Relaxed structures: Pbca ZnSb(100) on Pm-3m SrTiO3(100)

1 cell of ZnSb(100) on 4 of SrTiO3(100), with [001] along [010]; the film is strained by +1.5% and −3.6% in the plane and +1.1% along its normal. The learned potential PET-MAD placed the film on the substrate, for up to three pairs of terminations. DFT then relaxed up to 6 Å on each side of the interface, with the rest of the substrate held and the rest of the film rigid, and the same atoms of each slab alone.

The interface (60 O, 32 Sb, 20 Sr, 20 Ti and 32 Zn atoms), relaxed in r2SCAN+rVV10:
164
Lattice="7.804 0 0 0 7.804 0 0 0 57.6" pbc="T T F"
O 1.989 0.034 6.527
O 5.891 0.034 6.527
O 0.046 1.979 6.533
O 3.948 1.979 6.533
O 1.989 3.936 6.527
O 5.891 3.936 6.527
O 0.046 5.881 6.533
O 3.948 5.881 6.533
Ti 1.89 1.905 6.62
Ti 5.792 1.905 6.62
Ti 1.89 5.807 6.62
Ti 5.792 5.807 6.62
Sr 3.867 3.886 8.361
Sr 7.769 3.886 8.361
Sr 3.867 7.788 8.361
Sr 7.769 7.788 8.361
O 1.97 1.957 8.461
O 5.872 1.957 8.461
O 1.97 5.859 8.461
O 5.872 5.859 8.461
O 1.979 0.001 10.412
O 5.881 0.001 10.412
Ti 1.908 1.948 10.429
Ti 5.81 1.948 10.429
O 0.022 1.952 10.411
O 3.924 1.952 10.411
O 1.979 3.902 10.412
O 5.881 3.902 10.412
Ti 1.908 5.85 10.429
Ti 5.81 5.85 10.429
O 0.022 5.854 10.411
O 3.924 5.854 10.411
Sr 0 0 12.351
Sr 3.902 0 12.351
O 1.951 1.951 12.351
O 5.853 1.951 12.351
Sr 0 3.902 12.351
Sr 3.902 3.902 12.351
O 1.951 5.853 12.351
O 5.853 5.853 12.351
O 1.951 0 14.302
O 5.853 0 14.302
O 0 1.951 14.302
Ti 1.951 1.951 14.302
O 3.902 1.951 14.302
Ti 5.853 1.951 14.302
O 1.951 3.902 14.302
O 5.853 3.902 14.302
O 0 5.853 14.302
Ti 1.951 5.853 14.302
O 3.902 5.853 14.302
Ti 5.853 5.853 14.302
Sr 0 0 16.253
Sr 3.902 0 16.253
O 1.951 1.951 16.253
O 5.853 1.951 16.253
Sr 0 3.902 16.253
Sr 3.902 3.902 16.253
O 1.951 5.853 16.253
O 5.853 5.853 16.253
O 1.951 0 18.204
O 5.853 0 18.204
O 0 1.951 18.204
Ti 1.951 1.951 18.204
O 3.902 1.951 18.204
Ti 5.853 1.951 18.204
O 1.951 3.902 18.204
O 5.853 3.902 18.204
O 0 5.853 18.204
Ti 1.951 5.853 18.204
O 3.902 5.853 18.204
Ti 5.853 5.853 18.204
Sr 3.897 0.006 20.11
Sr 7.801 0.005 20.114
O 5.849 1.933 20.139
O 1.947 1.97 20.139
Sr 3.897 3.897 20.114
Sr 7.8 3.897 20.11
O 1.957 5.835 20.15
O 5.858 5.871 20.152
O 7.795 1.898 22.097
O 3.893 2.006 22.096
O 1.894 3.906 22.145
O 5.893 3.906 22.067
O 3.906 5.8 22.12
O 0.002 5.908 22.118
Ti 1.935 5.853 22.148
Ti 5.838 5.854 22.146
O 1.992 7.802 22.063
O 5.795 7.801 22.146
Ti 1.933 1.951 22.152
Ti 5.835 1.952 22.153
Sr 0.001 0.008 23.883
Sr 3.84 0.023 23.856
Sr 3.903 3.895 23.882
Sr 7.744 3.881 23.856
O 1.947 1.89 24.04
O 5.848 2.012 24.041
O 5.891 5.783 24.076
O 1.985 5.926 24.07
Sb 5.458 6.995 26.735
Sb 1.56 4.651 26.755
Zn 6.908 0.847 28.117
Zn 3.015 2.994 28.123
Zn 5.71 5.032 28.445
Zn 1.812 6.62 28.454
Sb 3.819 0.563 28.71
Sb 7.713 3.281 28.709
Sb 3.766 4.564 30.238
Sb 7.668 7.09 30.237
Zn 5.53 0.828 30.839
Zn 1.627 3.022 30.837
Zn 7.474 4.675 31.293
Zn 3.576 6.981 31.296
Sb 1.535 0.647 32.015
Sb 5.437 3.201 32.014
Sb 1.519 4.526 33.31
Sb 5.426 7.132 33.314
Zn 7.489 0.828 33.984
Zn 3.584 3.012 33.977
Zn 5.55 4.731 34.436
Zn 1.643 6.916 34.436
Sb 3.703 0.616 35.105
Sb 7.614 3.222 35.103
Sb 3.704 4.517 36.443
Sb 7.625 7.123 36.448
Zn 5.556 0.827 37.108
Zn 1.642 3.011 37.107
Zn 7.491 4.729 37.566
Zn 3.589 6.916 37.571
Sb 1.526 0.627 38.242
Sb 5.428 3.225 38.231
Sb 1.519 4.526 39.574
Sb 5.426 7.132 39.579
Zn 7.489 0.828 40.248
Zn 3.584 3.012 40.241
Zn 5.55 4.731 40.7
Zn 1.643 6.916 40.701
Sb 3.703 0.616 41.369
Sb 7.614 3.222 41.367
Sb 3.704 4.517 42.708
Sb 7.625 7.123 42.712
Zn 5.556 0.827 43.373
Zn 1.642 3.011 43.372
Zn 7.491 4.729 43.83
Zn 3.589 6.916 43.835
Sb 1.526 0.627 44.506
Sb 5.428 3.225 44.495
Sb 1.519 4.526 45.839
Sb 5.426 7.132 45.843
Zn 7.472 0.817 46.526
Zn 3.568 3.034 46.519
Zn 5.517 4.733 46.957
Zn 1.622 6.921 46.965
Sb 3.739 0.645 47.634
Sb 7.64 3.209 47.629
Sb 3.743 4.439 49.082
Sb 7.65 7.222 49.085
Zn 5.701 1.205 49.393
Zn 1.791 2.659 49.396
Zn 6.893 4.795 49.707
Zn 2.993 6.863 49.717
Sb 1.494 0.661 51.053
Sb 5.394 3.198 51.052

The strained slab of Pbca ZnSb(100) alone (32 Sb and 32 Zn atoms), relaxed in r2SCAN+rVV10:
64
Lattice="7.804 0 0 0 7.804 0 0 0 38.4" pbc="T T F"
Sb 1.543 4.538 7.057
Sb 5.445 7.119 7.057
Zn 6.963 0.869 8.422
Zn 3.061 2.983 8.421
Zn 5.687 5.121 8.725
Zn 1.782 6.537 8.725
Sb 3.751 0.528 9.003
Sb 7.654 3.323 9.003
Sb 3.768 4.549 10.529
Sb 7.669 7.107 10.531
Zn 5.511 0.814 11.104
Zn 1.611 3.037 11.105
Zn 7.462 4.693 11.582
Zn 3.562 6.962 11.586
Sb 1.541 0.663 12.297
Sb 5.442 3.187 12.295
Sb 1.519 4.527 13.585
Sb 5.425 7.133 13.589
Zn 7.488 0.829 14.258
Zn 3.583 3.013 14.252
Zn 5.549 4.731 14.711
Zn 1.642 6.916 14.711
Sb 3.702 0.617 15.379
Sb 7.613 3.223 15.378
Sb 3.703 4.517 16.718
Sb 7.624 7.123 16.723
Zn 5.555 0.828 17.383
Zn 1.641 3.012 17.382
Zn 7.49 4.729 17.841
Zn 3.588 6.916 17.845
Sb 1.525 0.628 18.516
Sb 5.427 3.226 18.506
Sb 1.519 4.527 19.849
Sb 5.425 7.133 19.854
Zn 7.488 0.829 20.523
Zn 3.583 3.013 20.516
Zn 5.549 4.731 20.975
Zn 1.642 6.916 20.975
Sb 3.702 0.617 21.644
Sb 7.613 3.223 21.642
Sb 3.703 4.517 22.982
Sb 7.624 7.123 22.987
Zn 5.555 0.828 23.648
Zn 1.641 3.012 23.647
Zn 7.49 4.729 24.105
Zn 3.588 6.916 24.11
Sb 1.525 0.628 24.781
Sb 5.427 3.226 24.77
Sb 1.519 4.527 26.113
Sb 5.425 7.133 26.118
Zn 7.471 0.818 26.801
Zn 3.567 3.034 26.794
Zn 5.517 4.734 27.232
Zn 1.621 6.922 27.24
Sb 3.738 0.646 27.909
Sb 7.639 3.209 27.904
Sb 3.742 4.439 29.357
Sb 7.649 7.223 29.36
Zn 5.7 1.206 29.667
Zn 1.79 2.66 29.671
Zn 6.893 4.795 29.982
Zn 2.992 6.864 29.992
Sb 1.494 0.662 31.328
Sb 5.393 3.199 31.327

The interface (60 O, 32 Sb, 20 Sr, 20 Ti and 32 Zn atoms), relaxed in r2SCAN+rVV10:
164
Lattice="7.804 0 0 0 7.804 0 0 0 57.6" pbc="T T F"
O 1.948 1.948 6.511
O 5.85 1.948 6.511
O 1.948 5.85 6.511
O 5.85 5.85 6.511
Sr 0.004 0.002 6.72
Sr 3.906 0.002 6.72
Sr 0.004 3.904 6.72
Sr 3.906 3.904 6.72
Ti 1.952 1.952 8.412
Ti 5.854 1.952 8.412
Ti 1.952 5.854 8.412
Ti 5.854 5.854 8.412
O 3.901 1.949 8.457
O 7.803 1.949 8.457
O 1.95 3.9 8.456
O 5.852 3.9 8.456
O 3.901 5.851 8.457
O 7.803 5.851 8.457
O 1.95 7.802 8.456
O 5.852 7.802 8.456
O 1.95 1.949 10.423
O 5.852 1.949 10.423
O 1.95 5.851 10.423
O 5.852 5.851 10.423
Sr 0.002 0.001 10.465
Sr 3.904 0.001 10.465
Sr 0.002 3.903 10.465
Sr 3.904 3.903 10.465
O 1.951 0 12.358
O 5.853 0 12.358
O 0 1.951 12.358
Ti 1.951 1.951 12.358
O 3.902 1.951 12.358
Ti 5.853 1.951 12.358
O 1.951 3.902 12.358
O 5.853 3.902 12.358
O 0 5.853 12.358
Ti 1.951 5.853 12.358
O 3.902 5.853 12.358
Ti 5.853 5.853 12.358
Sr 0 0 14.309
Sr 3.902 0 14.309
O 1.951 1.951 14.309
O 5.853 1.951 14.309
Sr 0 3.902 14.309
Sr 3.902 3.902 14.309
O 1.951 5.853 14.309
O 5.853 5.853 14.309
O 1.951 0 16.26
O 5.853 0 16.26
O 0 1.951 16.26
Ti 1.951 1.951 16.26
O 3.902 1.951 16.26
Ti 5.853 1.951 16.26
O 1.951 3.902 16.26
O 5.853 3.902 16.26
O 0 5.853 16.26
Ti 1.951 5.853 16.26
O 3.902 5.853 16.26
Ti 5.853 5.853 16.26
Sr 0 0 18.211
Sr 3.902 0 18.211
O 1.951 1.951 18.211
O 5.853 1.951 18.211
Sr 0 3.902 18.211
Sr 3.902 3.902 18.211
O 1.951 5.853 18.211
O 5.853 5.853 18.211
O 2.07 0.001 20.137
O 0.002 1.835 20.139
Ti 5.841 1.956 20.132
O 3.904 5.735 20.14
Ti 1.938 5.858 20.132
O 5.74 7.802 20.142
Ti 1.931 1.949 20.153
O 3.906 2.065 20.172
O 1.84 3.905 20.17
O 5.969 3.898 20.165
Ti 5.832 5.86 20.153
O 0.004 5.965 20.169
O 1.933 1.929 22.116
O 5.893 1.911 22.105
O 1.99 5.901 22.104
O 5.836 5.872 22.116
Sr 3.871 0.017 22.205
Sr 3.872 3.905 22.209
Sr 7.776 3.905 22.214
Sr 7.771 7.794 22.209
Ti 5.793 2.004 23.935
Ti 1.892 5.804 23.935
Ti 1.864 1.878 23.994
O 3.945 1.945 24.001
O 1.983 3.942 23.982
O 5.865 3.868 23.987
O 0.043 5.846 24.002
Ti 5.766 5.929 23.993
O 1.965 0.022 24.076
O 0.025 1.962 24.078
O 3.927 5.867 24.078
O 5.886 7.787 24.07
Sb 2.623 2.608 26.841
Sb 6.526 5.222 26.842
Zn 4.15 1.038 28.163
Zn 0.247 6.794 28.163
Zn 6.678 3.149 28.436
Zn 2.776 4.682 28.435
Sb 0.89 1.429 28.772
Sb 4.792 6.402 28.771
Sb 4.786 2.649 30.29
Sb 0.884 5.184 30.289
Zn 2.64 1.125 30.871
Zn 6.542 6.707 30.869
Zn 0.681 2.769 31.342
Zn 4.586 5.063 31.345
Sb 6.454 1.279 32.054
Sb 2.553 6.551 32.056
Sb 2.531 2.617 33.35
Sb 6.438 5.222 33.355
Zn 4.596 1.103 34.017
Zn 0.697 6.723 34.024
Zn 6.561 2.821 34.476
Zn 2.654 5.006 34.477
Sb 0.822 1.312 35.144
Sb 4.715 6.511 35.145
Sb 4.716 2.607 36.484
Sb 0.833 5.213 36.488
Zn 2.654 1.102 37.148
Zn 6.568 6.721 37.149
Zn 0.699 2.819 37.606
Zn 4.601 5.006 37.611
Sb 6.44 1.315 38.271
Sb 2.538 6.521 38.282
Sb 2.531 2.617 39.615
Sb 6.438 5.222 39.619
Zn 4.596 1.103 40.282
Zn 0.697 6.723 40.288
Zn 6.561 2.821 40.741
Zn 2.654 5.006 40.741
Sb 0.822 1.312 41.408
Sb 4.715 6.511 41.409
Sb 4.716 2.607 42.748
Sb 0.833 5.213 42.753
Zn 2.654 1.102 43.412
Zn 6.568 6.721 43.413
Zn 0.699 2.819 43.871
Zn 4.601 5.006 43.875
Sb 6.44 1.315 44.536
Sb 2.538 6.521 44.546
Sb 2.531 2.617 45.879
Sb 6.438 5.222 45.884
Zn 4.58 1.124 46.559
Zn 0.68 6.711 46.566
Zn 6.529 2.824 46.997
Zn 2.634 5.011 47.005
Sb 0.847 1.299 47.669
Sb 4.75 6.54 47.674
Sb 4.755 2.529 49.123
Sb 0.858 5.312 49.125
Zn 2.803 0.749 49.436
Zn 6.713 7.099 49.433
Zn 0.101 2.885 49.747
Zn 4.005 4.954 49.757
Sb 6.406 1.289 51.093
Sb 2.506 6.556 51.094
